Relaxed structures from a DFT study of these cases:
- an inhibitor layer of iodoethane (bound by EtI + H* → C2H5* + HI) on amorphous Si3N4 with 4.3 NH2 and 4.3 NH per nm²
- a full inhibitor layer of iodoethane (bound by EtI + H* → C2H5* + HI) on amorphous Si3N4 with 4.3 NH2 and 4.3 NH per nm²

They can include metastable forms and reference structures, such as a clean host or a free molecule. Learned potentials proposed many of the starting structures, and made any amorphous part.

A slab (H28N46Si31), relaxed in r2SCAN+rVV10 with the first 39 atoms held:
105
Lattice="10.7284 0 0 0.5929 10.8538 0 0 0 25" pbc="T T F"
H 2.188 4.547 6
H 5.754 2.33 6.18
H 10.494 4.261 6.169
H 3.997 7.335 6.398
H 6.981 8.052 6.418
H 3.483 2.948 6.589
H 6.258 10.457 6.727
H 5.228 4.859 6.786
Si 1.007 4.577 6.898
H 1.956 8.568 7.009
H 10.335 1.802 7.179
N 3.734 6.919 7.282
Si 5.192 1.868 7.478
N 3.711 2.662 7.536
N 8.811 6.255 7.483
H 2.967 10.382 7.474
N 5.474 0.144 7.553
H 8.732 0.884 7.606
H 11.187 8.916 7.608
N 0.959 6.191 7.706
Si 7.428 7.49 7.714
N 8.138 0.096 7.828
Si 4.791 5.75 7.882
Si 2.231 7.385 7.867
N 10.335 8.554 8.019
N 1.193 3.546 8.275
Si 10.277 6.88 8.401
N 3.258 10.443 8.433
Si 10.619 2.415 8.501
N 6.178 6.616 8.522
Si 6.697 0.455 8.707
N 6.376 2.136 8.839
Si 2.889 3.427 8.774
Si 9.291 9.658 8.783
Si 8.696 4.95 8.914
N 7.897 8.588 8.904
N 9.094 3.269 8.985
N 3.942 4.813 9.137
N 2.371 7.853 9.543
Si 2.26 0.795 9.617
N 0.538 1.134 9.558
Si 3.486 9.26 9.627
Si 7.498 3.028 9.837
N 9.798 5.967 9.785
N 7.274 4.739 9.891
N 3.064 2.267 10.008
N 4.98 8.624 9.998
Si 6.639 8.916 10.04
Si 6.424 6.198 10.215
N 7.101 10.53 10.344
N 9.644 10.519 10.316
Si 3.917 5.095 10.824
N 3.429 10.558 10.805
Si 10.525 0.266 10.897
Si 1.964 7.064 11.101
N 7.038 7.587 11.096
N 5.013 6.282 11.248
N 2.292 5.34 11.27
Si 10.036 5.744 11.443
N 7.791 2.457 11.456
Si 8.424 10.338 11.511
Si 3.647 2.451 11.635
N 4.628 3.793 11.604
Si 4.701 7.942 11.613
N 0.966 9.68 11.609
N 10.527 4.112 11.8
N 11.11 7.051 11.763
N 3.035 7.988 12.145
N 4.742 1.272 12.246
N 10.485 1.357 12.265
Si 9.441 2.776 12.274
Si 4.383 10.704 12.258
Si 1.443 4.258 12.396
Si 10.637 8.576 12.422
N 8.958 8.862 12.376
Si 6.454 1.778 12.537
H 5.101 4.013 12.475
N 8.723 6.018 12.505
Si 7.92 7.505 12.54
N 2.225 2.705 12.618
N 5.27 9.275 12.581
Si 2.148 9.366 12.837
N 7.386 0.391 12.9
Si 1.266 1.389 13.242
H 8.6 5.329 13.239
N 2.953 10.827 13.31
H 5.754 9.112 13.457
H 7.84 10.666 13.717
N 6.211 2.895 13.814
N 9.044 3.227 13.907
N 0.861 8.814 13.875
N 1.381 4.95 13.979
H 1.327 5.958 14.025
N 7.037 7.625 14.035
H 6.991 3.425 14.177
H 6.418 6.852 14.25
H 9.889 3.56 14.367
H 8.696 2.454 14.464
H 5.47 2.729 14.476
H 2.049 4.601 14.649
H 0.956 8.154 14.632
N 0.751 1.735 14.85
H 7.631 7.786 14.839
H 10.709 1.15 15.15
H 1.492 1.641 15.533
